Relaxed surfaces of Ge3Se4S (C2/m)

Miller indices refer to the conventional cell with roughly a = 20.4 Å, b = 3.7 Å, c = 12.6 Å, beta = 109.5°. A slab's termination, or an adsorbate's site, needn't be the most stable one. Unless it was free, the lattice is the bulk crystal's, which may come from another functional.

A (313) slab (30 Ge, 10 S and 40 Se atoms), relaxed in r2SCAN+rVV10 with the first 30 atoms held:
80
Lattice="11.2552 0 0 1.7158 16.549 0 0 0 24.9785" pbc="T T F"
Se 1.587 9.868 10.47
Ge 3.484 11.575 10.692
Se 5.381 13.282 10.915
S 1.811 13.336 11.106
Ge 3.543 15.007 11.167
Se 3.638 0.375 11.525
Se 11.213 0.346 11.552
Se 7.457 0.355 11.557
Ge 1.751 2.2 11.836
Ge 9.114 2.238 11.765
Ge 5.643 2.162 11.907
Se 7.3 4.046 12.115
Se 11.12 4.025 12.148
Se 3.544 4.054 12.12
Ge 1.675 5.942 12.505
S 3.406 7.614 12.566
Se 11.092 7.668 12.757
Ge 1.733 9.375 12.98
Se 3.63 11.082 13.202
S 11.316 11.136 13.393
Ge 1.792 12.807 13.454
Se 3.602 14.724 13.812
Se 7.422 14.703 13.844
Se 11.178 14.695 13.839
Ge 0 0 14.123
Ge 7.363 0.038 14.052
Ge 5.608 16.511 14.194
Se 5.549 1.846 14.402
Se 9.369 1.825 14.435
Se 1.793 1.854 14.407
Se 11.101 7.635 6.193
Se 7.441 5.386 6.263
Se 10.834 3.901 6.424
Se 3.718 5.725 6.394
Se 6.612 8.83 6.71
Ge 9.693 5.891 6.985
Ge 5.725 6.728 7.332
Ge 1.95 7.166 7.296
Se 2.923 9.224 7.517
Se 4.287 12.169 7.579
Se 7.013 15.423 8.081
Ge 5.838 10.449 8.232
S 7.617 11.788 8.47
Ge 6.058 13.396 8.623
Ge 10.829 3.626 8.785
Ge 3.46 0.332 8.87
S 3.417 15.411 8.906
Se 1.704 2.649 9.139
Se 5.469 2.734 9.056
Se 9.029 2.165 9.257
Se 9.843 5.821 9.394
Ge 7.318 4.276 9.598
Ge 3.703 4.51 9.575
Se 1.552 6.407 9.568
Se 5.686 6.501 9.696
Ge 3.384 8.213 10.032
S 5.262 9.8 10.321
Ge 11.325 3.69 14.703
Se 9.29 5.294 14.815
S 1.635 5.456 14.848
Ge 11.095 7.126 15.228
S 9.298 8.891 15.505
Ge 10.954 10.418 15.503
Se 1.6 9.011 15.77
Ge 4.091 13.906 16.093
Ge 7.164 14.426 16.214
Ge 11.129 14.325 16.273
Se 5.924 12.402 16.392
Se 2.085 12.976 16.816
Ge 9.767 1.865 16.864
Se 10.105 12.119 16.866
Se 5.306 15.879 16.865
S 11.5 3.223 16.99
Ge 8.884 5.282 17.182
Se 9.028 15.292 17.312
Se 12.304 16.246 17.431
S 7.361 6.792 17.638
Se 10.818 6.54 17.867
Ge 9.035 8.412 17.945
Se 8.098 3.157 17.977

A (20-1) slab (12 Ge, 4 S and 16 Se atoms), relaxed in r2SCAN+rVV10 with the first 13 atoms held:
32
Lattice="3.6247 0 0 1.8123 13.2689 0 0 0 29.8566" pbc="T T F"
Ge 1.812 6.585 11.416
S 3.625 5.036 11.748
Se 1.812 10.787 13.508
Ge 3.625 8.95 13.778
Se 1.812 7.113 14.049
S 3.625 12.864 15.808
Ge 1.812 11.315 16.14
Se 3.625 9.382 16.386
Ge 1.812 7.42 16.866
Se 3.625 5.68 17.01
Se 3.625 1.912 17.765
Ge 1.812 0.156 18.207
Se 1.812 11.669 18.649
S 3.625 3.747 7.012
Se 3.625 0.315 7.244
Ge 1.812 2.217 7.54
Se 1.812 10.134 8.103
Ge 3.625 11.882 8.155
Se 1.812 6.166 8.897
Ge 3.625 4.454 9.387
Se 1.812 2.673 9.929
Se 3.625 12.299 10.575
Ge 1.812 10.495 10.748
Se 3.625 8.477 11.132
Se 1.812 7.951 19.405
Ge 3.625 6.23 19.643
Se 1.812 4.169 19.858
Ge 3.625 2.249 20.32
S 1.812 0.705 20.621
Ge 1.812 4.614 22.281
Se 3.625 6.405 22.364
Se 3.625 2.865 22.863

A (511) slab (30 Ge, 10 S and 40 Se atoms), relaxed in r2SCAN+rVV10 with the first 27 atoms held:
80
Lattice="13.1037 0 0 0.5315 13.3773 0 0 0 25.5348" pbc="T T F"
Se 9.989 7.492 10.734
Ge 8.587 9.634 10.659
Ge 1.544 1.249 10.956
Se 13.054 3.198 11.002
S 6.582 8.307 11.195
Se 3.592 12.388 11.178
Ge 5.247 10.307 11.293
Se 13.064 12.944 11.811
Se 3.108 8.82 11.938
Ge 1.534 10.882 11.874
Ge 10.925 11.457 12.455
S 9.058 0.08 12.553
Se 12.58 9.376 12.571
Se 2.586 5.189 12.747
Ge 0.993 7.138 12.792
Se 5.652 0.895 13.014
Ge 7.585 12.13 13.09
Se 8.986 9.987 13.165
Ge 0.541 3.744 13.387
Se 12.052 5.693 13.432
Se 2.058 1.506 13.608
S 5.58 10.802 13.626
Ge 4.245 12.802 13.724
Se 11.53 2.062 14.241
Ge 0 0 14.305
Se 2.105 11.315 14.368
Ge 9.39 0.575 14.886
Se 1.424 6.98 6.113
Se 4.057 3.597 6.275
Ge 2.587 5.222 7.224
Se 10.737 5.617 7.306
S 11.828 8.982 7.607
Ge 12.688 6.932 7.693
Se 1.726 0.491 7.941
Se 5.301 0.427 8.034
Ge 3.565 2.048 8.026
Se 0.863 3.902 8.041
Se 8.278 9.123 8.061
Se 4.569 10.068 8.425
Ge 9.216 6.944 8.562
S 7.344 5.79 8.659
Ge 4.025 12.392 8.685
Ge 6.207 7.817 8.852
Se 3.78 6.055 9.142
Ge 2.517 8.536 9.434
Se 0.96 10.713 9.446
Ge 12.091 9.267 9.885
Se 0.308 6.873 10.028
S 10.531 11.034 10.141
Se 3.62 2.811 10.313
Ge 1.875 4.656 10.282
Se 7.207 11.734 10.553
S 8.284 2.665 14.667
Se 4.649 3.64 15.037
Se 1.667 7.721 15.144
Ge 13.278 9.728 15.065
Se 11.564 11.853 15.079
Ge 6.091 1.272 15.488
Se 8.03 12.431 15.537
Se 11.23 8.371 15.939
S 3.886 0.02 16.042
S 7.42 5.784 16.126
Ge 12.819 6.344 16.084
Ge 3 2.246 16.189
Se 1.035 3.896 16.217
Ge 8.435 3.847 16.598
Ge 11.628 2.259 16.681
Ge 5.601 4.724 16.961
Se 10.669 4.362 17.315
Se 0.914 10.492 17.361
Se 9.77 0.861 17.475
Ge 12.059 12.332 17.469
Se 0.128 0.731 17.598
Se 4.042 6.102 17.945
Ge 12.227 9.051 18.052
Se 6.839 3.056 18.171
S 3.328 2.462 18.387
Ge 2.211 4.5 18.537
Se 13.04 7.004 18.734
Se 10.949 10.845 19.026

A (001) slab (6 Ge, 2 S and 8 Se atoms), relaxed in r2SCAN+rVV10 with the first 6 atoms held:
16
Lattice="3.6247 0 0 -1.8123 9.8549 0 0 0 24.1988" pbc="T T F"
Se 1.812 3.187 11.137
S 0 0.109 11.308
Ge 1.812 1.087 12.555
Se 0 2.155 14.185
Se 1.812 5.517 14.192
Se 0 8.807 14.183
Ge 1.812 2.901 6.868
S 0 3.849 8.173
Se 1.812 0.859 8.377
Ge 0 2.028 9.755
Ge 0 6.512 15.693
Ge 1.812 3.365 15.754
Ge 1.812 9.824 15.754
Se 1.812 7.68 17.137
Se 1.812 1.072 17.167
Se 0 4.394 17.178

A (311) slab (24 Ge, 8 S and 32 Se atoms), relaxed in r2SCAN+rVV10 with the first 25 atoms held:
64
Lattice="11.2552 0 0 -1.7862 12.9814 0 0 0 25.1915" pbc="T T F"
S 1.655 5.324 10.493
Se 9.341 5.441 10.653
Ge -0.076 3.738 11.025
Se 1.793 1.835 11.33
Se 5.549 1.825 11.328
Se 9.369 1.818 11.366
Ge 7.363 0.011 11.638
Ge 0 0 11.717
Ge 2.106 12.971 11.797
Se 7.676 11.146 12.105
Se 0.1 11.163 12.069
Se 3.92 11.156 12.107
Ge 9.545 9.244 12.41
Se 0.128 7.54 12.782
S 7.814 7.658 12.942
Ge 9.487 5.864 13.175
S -0.096 4.071 13.409
Se 7.59 4.188 13.569
Ge 9.428 2.485 13.941
Se 0.042 0.582 14.246
Se 3.798 0.572 14.244
Se 7.618 0.565 14.282
Ge 3.826 11.739 14.554
Ge 7.718 11.728 14.633
Ge 0.355 11.718 14.713
Se 1.505 9.662 6.186
S -0.44 9.994 7.109
S 3.178 6.047 7.308
Ge 1.763 7.772 7.572
Se -0.261 6.5 7.655
Se 0.547 2.836 7.77
Se 3.911 2.438 7.892
Se 7.479 3.391 8.328
Ge 1.492 4.918 8.285
Ge 9.09 1.538 8.727
Se 1.794 12.207 8.923
Se 5.434 12.765 8.931
Ge 2.074 1.156 8.996
Ge 5.901 1.818 8.969
Se 9.508 12.449 9.154
Ge -0.019 10.595 9.358
Se 1.825 8.708 9.782
S 9.521 8.905 10.056
Ge -0.149 7.163 10.367
Se 5.641 9.672 14.968
Se 1.997 9.843 15.128
Ge 7.619 8.018 15.34
Se 9.547 9.813 15.287
S 5.926 6.226 15.763
Ge 7.618 4.685 15.911
Se 9.383 6.312 16.063
S 9.75 2.875 16.2
Ge 8.153 1.375 16.651
Se 0.208 12.423 17.197
Se 6.517 3.015 17.268
Ge 5.016 9.49 17.298
Ge 1.739 10.578 17.425
Se 7.168 12.423 17.564
Se 3.561 7.729 17.783
Ge 9.726 10.586 17.779
Se 3.878 11.479 18.015
Ge 5.672 6.493 18.161
Se 7.002 8.686 18.288
Se 0.349 9.119 18.576

A (111) slab (24 Ge, 8 S and 32 Se atoms), relaxed in r2SCAN+rVV10 with the first 25 atoms held:
64
Lattice="10.0201 0 0 -3.3175 12.6767 0 0 0 26.8007" pbc="T T F"
Se 4.266 1.168 10.891
S -0.107 4.154 11.111
Ge 8.034 5.734 11.313
S 6.154 7.315 11.515
Se 1.781 10.301 11.736
Ge -0.257 11.882 11.907
Se 0.703 0.774 12.011
Ge 8.624 2.436 12.2
Se 6.558 3.9 12.323
Se -1.854 9.896 12.838
Ge 6.047 11.469 12.99
Se 7.245 0.365 13.143
Se -1.167 6.361 13.658
Ge 6.788 7.824 13.781
Se 4.688 9.487 13.97
Ge 2.331 11.055 14.074
Se 0.293 12.636 14.245
S -0.763 2.946 14.465
Ge 7.378 4.526 14.667
S 5.499 6.107 14.869
Se 1.125 9.093 15.09
Ge -0.912 10.674 15.261
Se 6.75 12.243 15.365
Ge 7.968 1.228 15.554
Se 5.903 2.692 15.677
Se -0.853 8.101 6.264
Se 6.539 11.473 6.634
Ge 6.837 1.139 6.896
Ge -2.324 9.623 7.391
Se 5.136 2.845 7.493
S 0.587 4.871 7.669
Se 2.072 11.951 7.921
Se 1.753 1.534 8.003
Ge -0.861 6.576 8.084
S 6.306 8.249 8.422
Ge 3.969 1.115 8.513
Se 7.303 5.137 8.581
Ge -0.815 3.705 8.977
Ge -2.929 12.387 9.022
Se 8.34 1.491 9.073
Se -1.038 10.633 9.215
Se -0.476 7.58 10.225
Ge 7.231 9.011 10.386
Se 5.399 10.677 10.607
Ge 2.97 12.218 10.599
Ge 5.375 10.334 16.344
Se 7.714 8.667 16.478
Se 3.224 12.085 16.692
Ge 5.74 6.664 17.211
Se 7.813 5.178 17.416
S 9.002 1.883 17.548
Ge 6.07 3.62 17.899
Se 3.199 8.801 17.868
S 4.363 4.941 18.157
Ge 7.592 0.528 18.542
Ge -1.717 8.796 18.785
Se -0.323 10.717 19.073
Se -0.088 7.168 19.395
Ge 1.364 9.041 19.431
Se 6.042 1.971 19.616
Ge 4.504 9.528 19.73
Se 5.579 11.657 19.775
Se 6.46 8.22 20.243
Se 2.749 9.417 21.341

A (100) slab (12 Ge, 4 S and 16 Se atoms), relaxed in r2SCAN+rVV10 with the first 16 atoms held:
32
Lattice="3.6247 0 0 0 12.5924 0 0 0 30.8473" pbc="T T F"
Ge 1.812 1.085 11.77
Se 0 12.541 13.097
Se 1.812 3.213 13.236
Ge 0 2.077 14.563
Se 1.812 1.02 16.284
Se 0 4.277 16.349
Se 0 10.395 16.284
S 1.812 7.371 16.523
Ge 1.812 3.162 17.834
Ge 0 6.504 17.849
Ge 1.812 9.458 17.834
Ge 0 12.412 17.818
S 1.812 11.544 19.144
Se 0 2.046 19.318
Se 1.812 5.303 19.383
Se 0 8.521 19.383
Se 1.812 7.371 7.008
Se 1.812 1.146 7.128
Se 0 10.588 7.057
S 0 4.282 7.232
Ge 0 0.04 8.545
Ge 1.812 3.356 8.503
Ge 1.812 9.406 8.463
Ge 0 6.419 8.576
S 0 8.465 9.851
Se 0 2.216 10.134
Se 1.812 5.421 10.06
Se 1.812 11.554 10.064
Ge 0 4.235 21.098
Se 1.812 3.108 22.443
Se 0 6.3 22.632
Ge 1.812 5.172 23.976

A (313) slab (30 Ge, 10 S and 40 Se atoms), relaxed in r2SCAN+rVV10 with the first 28 atoms held:
80
Lattice="11.2552 0 0 1.7158 16.549 0 0 0 25.1454" pbc="T T F"
Ge 3.502 4.4 10.603
Ge 7.394 4.362 10.674
Se 1.615 6.226 10.915
Se 9.051 6.246 10.882
Se 5.295 6.254 10.887
Ge 3.426 8.142 11.272
S 5.157 9.814 11.334
Se 1.587 9.868 11.525
Ge 3.484 11.575 11.747
Se 5.381 13.282 11.969
S 1.811 13.336 12.16
Ge 3.543 15.007 12.221
Se 11.213 0.346 12.606
Se 3.638 0.375 12.579
Se 7.457 0.355 12.611
Ge 9.114 2.238 12.819
Ge 1.751 2.2 12.89
Ge 5.643 2.162 12.961
Se 7.3 4.046 13.169
Se 11.12 4.025 13.202
Se 3.544 4.054 13.174
Ge 1.675 5.942 13.56
S 3.406 7.614 13.621
Se 11.092 7.668 13.812
Ge 1.733 9.375 14.034
Se 3.63 11.082 14.256
S 11.316 11.136 14.447
Ge 1.792 12.807 14.508
Se 5.939 14.18 6.144
Se 6.155 1.231 6.513
Ge 6.301 16.203 7.337
S 2.776 0.894 7.592
Se 3.788 4.752 7.644
Se 7.282 4.558 7.792
Se 7.452 7.943 7.805
Ge 5.5 3.043 7.931
Se 10.799 5.143 7.877
Se 4.058 8.463 8.02
Ge 1.382 6.813 8.318
Ge 5.782 13.23 8.33
Ge 5.62 6.413 8.44
Se 11.035 8.688 8.55
S 6.988 11.343 8.492
Ge 9.455 6.983 8.634
Se 3.645 12.182 8.844
Ge 5.111 10.278 9.096
Se 6.667 15.143 9.501
Ge 2.762 0.485 9.83
S 3.042 15.339 9.994
Se 5.313 2.32 10.195
Se 1.55 2.618 10.243
Se 9.16 2.557 10.329
Ge 10.862 4.39 10.655
Se 11.102 14.463 14.939
Se 3.657 14.73 14.928
Se 7.382 14.764 14.995
Ge 7.403 0.03 15.161
Ge 0.037 0.091 15.169
Ge 3.718 0.238 15.176
Se 1.912 1.877 15.415
Se 5.555 1.884 15.437
Se 9.723 2.386 15.994
S 1.697 5.375 15.95
Ge 10.557 7.679 16.149
S 8.993 9.276 16.312
Ge 10.764 10.597 16.602
Ge 11.187 4.234 16.715
Se 9.472 5.852 17.062
Se 1.126 8.892 17.121
Se 2.052 12.508 17.167
Ge 11.29 14.147 17.319
Ge 3.735 14.368 17.362
Ge 7.119 14.788 17.374
Se 5.411 16.484 17.672
Se 9.919 12.285 17.989
Se 5.659 13.001 18.026
Se 9.16 15.515 18.317
Se 1.665 15.753 18.338
Ge 10.005 1.678 18.381
S 0.456 3.222 18.629

A (112) slab (24 Ge, 8 S and 32 Se atoms), relaxed in r2SCAN+rVV10 with the first 25 atoms held:
64
Lattice="10.0201 0 0 -2.6619 14.2841 0 0 0 25.2792" pbc="T T F"
Ge 0.399 12.978 10.464
Se 0.703 0.195 10.934
S -0.107 3.691 10.853
Se -0.511 7.201 10.87
Se -1.198 10.829 10.903
Ge 7.443 8.594 11.333
Ge 8.034 5.18 11.42
Ge 6.703 12.322 11.42
Ge 8.624 1.767 11.507
Se 5.344 10.166 11.907
Se 4.583 13.815 11.937
Se 6.558 3.16 11.97
S 6.154 6.669 11.988
Ge 2.986 11.666 12.376
Se 1.781 9.52 12.903
Se 0.949 13.163 12.914
Ge -0.257 11.017 13.441
S 9.257 1.729 13.829
Se 8.853 5.239 13.846
Se 8.166 8.867 13.879
Se 7.406 12.517 13.91
Ge 6.788 6.632 14.31
Ge 7.378 3.219 14.397
Ge 6.047 10.361 14.397
Ge 5.306 14.089 14.484
Se 2.961 2.75 6.673
Se 2.686 13.755 6.893
Se 0.654 2.472 6.97
Se -0.041 9.006 7.428
Se -0.98 13.44 7.422
Ge 3.532 0.679 7.735
Se 8.054 5.297 8.024
S 1.497 5.746 8.371
Ge 8.043 10.252 8.418
Ge -0.357 7.005 8.499
Se 8.052 1.53 8.644
Ge 0.009 4.089 8.587
Ge 7.156 14.206 8.706
Se 5.792 12.228 8.774
S 6.705 8.559 9.164
Ge 3.664 13.699 9.201
Se 2.471 11.53 9.946
Se 4.181 1.013 9.996
Se 5.859 1.178 14.935
S 5.56 4.755 15.019
Se 4.55 8.248 15.237
Se 3.852 12.016 15.155
Ge 2.282 9.669 15.437
Se 1.224 7.398 15.957
Se -0.075 10.955 16.045
Ge -0.806 8.666 16.121
S 6.372 14.086 16.567
Se 8.131 3.127 16.961
Ge 6.288 1.613 17.281
Se 7.661 7.476 17.307
Ge 4.949 12.556 17.265
Ge 6.17 4.814 17.398
Ge 4.667 8.89 17.58
Se 6.288 10.643 17.896
S 4.78 2.998 18.045
Se 2.654 10.022 18.214
Ge 1.76 7.711 18.591
Se 3.496 13.904 18.607
Se 4.156 6.913 18.735

A (310) slab (24 Ge, 8 S and 32 Se atoms), relaxed in r2SCAN+rVV10 with the first 30 atoms held:
64
Lattice="11.2552 0 0 -3.5371 12.0854 0 0 0 27.9878" pbc="T T F"
Se 1.793 1.687 11.609
Se 5.549 1.678 11.61
Se 9.369 1.679 11.648
Se 0.128 7.574 11.642
S 7.814 7.727 11.768
Ge 3.826 12.076 12.348
Ge 0 0 12.428
Ge -1.769 6.043 12.428
Ge 3.892 0.009 12.508
S -0.096 4.358 13.088
Se 7.59 4.511 13.214
Se -1.651 10.406 13.208
Se 2.169 10.408 13.246
Se 5.925 10.398 13.247
Ge 9.428 2.948 13.986
Ge 7.794 8.625 14.001
Se 0.042 1.175 14.741
Se 3.798 1.165 14.742
Se 7.618 1.167 14.78
Se -1.622 7.062 14.774
S 6.063 7.214 14.9
Ge 2.075 11.564 15.48
Ge 7.736 5.53 15.56
Ge -1.396 11.582 15.64
Ge 5.967 11.573 15.56
S 9.409 3.846 16.22
Se 5.839 3.999 16.346
Se 7.854 9.894 16.34
Se 0.418 9.895 16.378
Se 4.174 9.886 16.379
Se 1.067 6.311 7.568
Se 3.477 2.761 7.97
Se 7.095 1.916 8.176
Se -0.094 2.646 8.409
Ge 1.744 4.216 8.491
S -1.646 8.429 8.725
Ge 9.034 0.693 9.138
Ge 2.007 0.998 9.148
Se 0.369 11.354 9.05
Ge -0.356 6.762 9.418
Ge 5.798 0.522 9.514
Se 9.404 4.97 10.054
Se 3.959 10.95 10.071
Se 7.831 10.952 10.064
S 1.797 4.793 10.623
Ge -0.02 3.394 10.944
Ge -1.935 9.19 10.863
Ge 5.987 8.179 17.044
Ge 7.903 2.383 17.125
S 4.17 6.78 17.365
Se 2.008 0.623 17.917
Se 9.391 0.621 17.924
Se 7.818 6.603 17.934
Ge 0.169 11.051 18.473
Ge 6.323 4.811 18.57
Ge 3.96 10.575 18.84
Ge -3.066 10.88 18.85
Se 5.599 0.219 18.937
S 7.613 3.144 19.263
Ge 4.223 7.357 19.497
Se 6.061 8.927 19.579
Se -1.127 9.657 19.811
Se 2.49 8.812 20.018
Se 4.901 5.262 20.42

A (312) slab (24 Ge, 8 S and 32 Se atoms), relaxed in r2SCAN+rVV10 with the first 32 atoms held:
64
Lattice="11.2552 0 0 -0.0352 14.53 0 0 0 21.977" pbc="T T F"
Ge 5.329 1.637 9.614
Ge 1.361 5.464 9.61
S 6.908 10.899 9.555
Se 7.132 14.424 9.637
Se 3.46 3.563 9.697
Se 7.14 3.587 9.666
Se 10.959 3.572 9.701
Ge 5.253 5.438 9.686
Se 3.366 7.29 9.706
Se 7.046 7.314 9.674
Se 10.802 7.305 9.671
Se 3.338 10.982 9.735
Ge 5.235 12.703 9.686
Ge 9.145 5.412 9.762
Ge 5.177 9.239 9.758
S 3.562 14.507 9.817
Ge 10.865 3.652 12.215
S 5.157 9.086 12.16
Se 5.381 12.611 12.242
Ge 3.543 14.355 12.219
Se 1.709 1.75 12.303
Se 5.389 1.774 12.271
Se 9.208 1.759 12.306
Ge 3.502 3.625 12.291
Se 1.615 5.477 12.311
Se 5.295 5.501 12.28
Se 9.051 5.492 12.276
Se 1.587 9.17 12.34
Ge 3.484 10.89 12.291
Ge 7.394 3.599 12.367
Ge 3.426 7.426 12.363
S 1.811 12.694 12.422
Se 8.479 1.857 6.364
Se 9.086 6.149 6.44
Se 5.755 5.321 6.544
Se 8.551 9.41 6.487
Se 5.925 12.806 6.499
Se 1.234 8.841 6.599
Ge 3.182 7.317 6.923
Se 5.111 9.066 7.048
Se 1.288 5.162 7.148
Ge 6.717 3.252 7.242
Ge 7.139 7.543 7.234
S 5.071 1.763 7.301
Ge 11.114 7.062 7.271
Ge 7.607 14.344 7.295
Ge 7.598 11.326 7.396
S 9.273 12.836 7.353
S 10.702 10.758 14.624
Ge 1.122 12.268 14.581
Ge 1.615 1.521 14.743
Ge 8.896 2.001 14.706
Ge 2.037 5.811 14.735
S 3.684 7.3 14.676
Ge 1.113 9.25 14.682
Se 7.467 3.902 14.829
Se 3.609 14.527 14.929
Ge 5.573 1.747 15.054
Se 7.52 0.223 15.378
Se 3 3.742 15.433
Se 10.924 2.914 15.537
Se 2.795 10.788 15.478
Se 0.169 14.183 15.49
Se 0.276 7.207 15.613

A (51-3) slab (30 Ge, 10 S and 40 Se atoms), relaxed in r2SCAN+rVV10 with the first 37 atoms held:
80
Lattice="13.3878 0 0 3.0538 13.0393 0 0 0 27.9436" pbc="T T F"
S 13.307 4.002 11.232
Ge 7.534 8.828 11.37
Ge 9.27 12.384 11.544
Se 3.509 10.811 11.831
Se 1.998 1.15 11.89
Ge 9.448 5.98 11.86
Ge 12.679 12.616 12.177
Ge 11.361 3.133 12.351
S 5.588 7.959 12.489
Se 7.093 11.15 12.593
Se 5.646 1.502 12.71
Se 7.362 4.934 12.918
Ge 0 0 13.081
Se 9.08 8.105 13.243
Se 10.795 11.537 13.451
Se 9.348 1.89 13.568
S 10.854 5.08 13.672
Ge 5.08 9.906 13.811
Ge 3.763 0.423 13.985
Se 12.933 2.228 14.33
Ge 6.994 7.059 14.301
Se 14.443 11.89 14.272
Ge 7.172 0.655 14.617
Ge 8.908 4.212 14.791
S 3.134 9.037 14.93
Se 4.64 12.228 15.034
Se 3.193 2.58 15.15
Se 4.909 6.013 15.358
Ge 10.934 1.078 15.521
Se 6.626 9.183 15.684
Se 8.342 12.616 15.892
Se 6.895 2.968 16.009
S 8.401 6.159 16.113
Ge 2.627 10.985 16.251
Ge 1.309 1.502 16.425
Ge 4.541 8.137 16.741
Se 11.99 12.968 16.712
Se 8.783 9.218 6.944
S 9.251 5.45 7.229
Se 12.301 3.261 7.733
Se 13.62 12.481 7.676
Ge 9.244 7.367 8.412
Se 1.131 0.575 8.701
Ge 10.785 4.764 8.738
Ge 7.995 10.621 8.74
Ge 11.878 11.38 8.964
Se 7.717 12.933 9.247
Se 5.816 9.899 9.342
Se 11.385 6.991 9.431
Ge 15.175 11.725 9.365
Ge 13.201 2.299 9.725
S 7.596 6.995 9.918
Se 8.081 0.388 10.296
Se 9.607 9.918 10.347
Se 9.639 3.589 10.463
Ge 5.407 12.122 10.586
Se 13.317 10.572 10.887
Se 11.8 0.758 11.051
Ge 4.666 1.766 17.105
Se 10.578 3.423 17.132
S 14.108 10.064 17.123
Se 14.223 3.941 17.156
Ge 6.598 5.189 17.213
Se 12.423 0.27 17.715
Ge 8.572 2.254 17.973
Se 2.148 7.21 18.064
Se 4.259 10.274 18.232
Se 2.492 0.907 18.626
S 5.846 6.88 18.682
Ge 13.609 11.69 18.701
Ge 11.6 2.188 18.998
Ge 1.668 3.107 19.137
Se 7.39 3.996 19.202
Ge 3.801 6.276 19.519
Ge 2.647 9.091 19.567
Se 3.67 4.006 20.117
Se 9.689 1.558 20.158
Se 13.165 2.975 20.596
Se 14.604 10.456 20.707
S 3.646 7.793 21.131

A (31-1) slab (24 Ge, 8 S and 32 Se atoms), relaxed in r2SCAN+rVV10 with the first 30 atoms held:
64
Lattice="11.2552 0 0 -5.2881 11.9892 0 0 0 28.1763" pbc="T T F"
Ge 0 0 11.335
Ge 2.075 11.96 11.26
Ge 3.892 0.03 11.41
Se -1.622 7.429 11.755
S 6.063 7.61 11.837
Ge 9.428 3.253 12.069
Se -3.401 10.572 12.527
Se 0.418 10.584 12.563
Se 4.174 10.574 12.566
Ge 7.736 6.156 12.914
Se 0.042 1.738 13.261
Se 3.798 1.729 13.264
Se 7.618 1.741 13.301
Ge 6.043 9.06 13.758
S -1.847 4.703 13.991
Se 5.839 4.884 14.073
Ge 5.612 0.294 14.418
Ge 9.504 0.324 14.492
Ge 2.141 0.353 14.567
Se -3.373 7.753 14.912
S 4.312 7.933 14.994
Ge 7.677 3.576 15.227
Se -1.333 10.907 15.72
Se 2.423 10.898 15.724
Se 6.103 10.896 15.684
Ge 5.985 6.48 16.071
Se 2.047 2.053 16.422
Se 9.546 2.062 16.418
Se 5.867 2.064 16.458
Ge 4.292 9.384 16.915
Se 0.272 1.747 6.17
Se 7.72 0.602 6.487
Se -1.374 11.6 7.02
Ge 9.895 0.639 7.535
Ge 1.814 0.629 7.682
Se -0.649 5.198 8.062
Ge 6.063 0.065 8.238
Se 6.174 10.864 8.174
S 7.932 7.514 8.591
Se 2.196 2.295 9.346
Se 1.726 10.244 9.327
Ge 0.08 3.41 9.453
Se 9.457 1.879 9.571
Ge -2.099 6.095 9.735
Se 5.761 1.622 10.009
Ge -3.496 8.747 10.586
Se 7.583 4.634 10.843
S 0.127 4.424 11.388
S 7.929 5.021 17.152
Ge 3.875 0.699 17.394
Ge 7.859 0.755 17.612
S 2.572 8.067 17.646
Ge 0.641 0.489 17.909
Se 4.376 4.918 18.143
Se 6.226 8.315 18.115
Ge 6.599 4.176 18.791
Se 4.056 11.08 18.966
Se -2.651 11.77 19.18
Ge 2.422 9.258 19.538
Se 7.247 2.065 19.638
Ge 5.081 6.759 19.55
Se 0.497 10.211 20.084
S 6.748 5.615 20.529
Se 3.669 7.84 21.078

A (31-1) slab (36 Ge, 12 S and 48 Se atoms), relaxed in r2SCAN+rVV10 with the first 30 atoms held:
96
Lattice="11.2552 0 0 -5.2881 11.9892 0 0 0 34.4907" pbc="T T F"
Ge 5.612 0.294 14.418
Ge 9.504 0.324 14.492
Ge 2.141 0.353 14.567
Se -3.373 7.753 14.912
S 4.312 7.933 14.994
Ge 7.677 3.576 15.227
Se -1.333 10.907 15.72
Se 2.423 10.898 15.724
Se 6.103 10.896 15.684
Ge 5.985 6.48 16.071
Se 2.047 2.053 16.422
Se 9.546 2.062 16.418
Se 5.867 2.064 16.458
Ge 4.292 9.384 16.915
S 7.658 5.027 17.148
Se 4.088 5.207 17.23
Ge 3.861 0.618 17.575
Ge 7.753 0.647 17.65
Ge 0.39 0.677 17.724
Se 6.131 8.076 18.069
S 2.561 8.257 18.151
Ge 5.926 3.9 18.384
Se 4.352 11.219 18.841
Se -3.084 11.231 18.878
Se 0.672 11.222 18.881
Ge 4.234 6.803 19.228
Se 0.296 2.376 19.579
Se 4.116 2.388 19.615
Se 7.795 2.385 19.576
Ge 2.541 9.707 20.073
Se -0.042 1.981 6.156
Se 3.693 0.223 6.517
Se 7.556 0.519 6.527
Ge 1.59 0.843 7.523
Ge 9.709 0.754 7.571
Se 6.047 10.997 7.991
Ge 5.621 0.109 8.058
Se -0.792 5.174 8.077
S 7.527 7.309 8.585
Se 0.533 10.025 9.088
Se 2.069 2.4 9.258
Ge -0.055 3.443 9.517
Se 9.392 1.867 9.679
Ge -2.304 6.071 9.675
Se 5.672 1.555 9.934
Ge -3.649 8.804 10.428
Ge 1.881 11.481 10.741
Se 7.693 4.493 10.999
Ge -1.396 11.946 11.254
Ge -5.124 11.922 11.377
S 0.151 4.463 11.46
Se -1.674 7.541 11.466
S 6.023 7.615 11.878
Ge 9.613 3.363 12.423
Se 4.3 10.545 12.513
Se 0.343 10.599 12.539
Se -3.352 10.592 12.69
Ge 7.674 6.218 12.918
Se 3.784 1.668 13.194
Se 0.117 1.629 13.33
Se 7.676 1.699 13.27
Ge 6.012 9.104 13.739
Se 5.854 4.859 14.077
S -1.84 4.814 14.184
S 5.95 5.366 20.303
Se 2.388 5.493 20.397
Ge 2.08 0.947 20.773
Ge 5.978 0.984 20.822
Ge 9.777 1.038 20.804
Se 4.448 8.448 21.178
S 0.842 8.636 21.219
Ge 4.292 4.252 21.544
Se -4.907 11.518 22.039
Se -1.126 11.59 21.987
Se 2.551 11.624 22.144
Ge 2.629 7.185 22.393
Se 9.733 2.746 22.731
Se 5.992 2.688 22.825
Se 2.165 2.619 22.928
Ge 0.645 10.024 23.165
S 4.461 5.707 23.491
Ge 0.234 1.331 23.597
S -1.02 8.646 23.864
Ge 4.271 1.375 23.979
Ge 8.361 1.265 24.309
Se 0.901 5.571 24.413
Se 2.626 9.016 24.405
Ge 3.105 4.878 25.137
Se 0.405 11.672 25.273
Se 10.492 0.621 25.542
Ge 1.523 7.423 25.828
Ge -1.228 9.824 25.769
Se 3.773 2.781 25.988
Se -3.191 10.696 26.288
S 3.22 6.348 26.839
Se 0.048 8.451 27.327
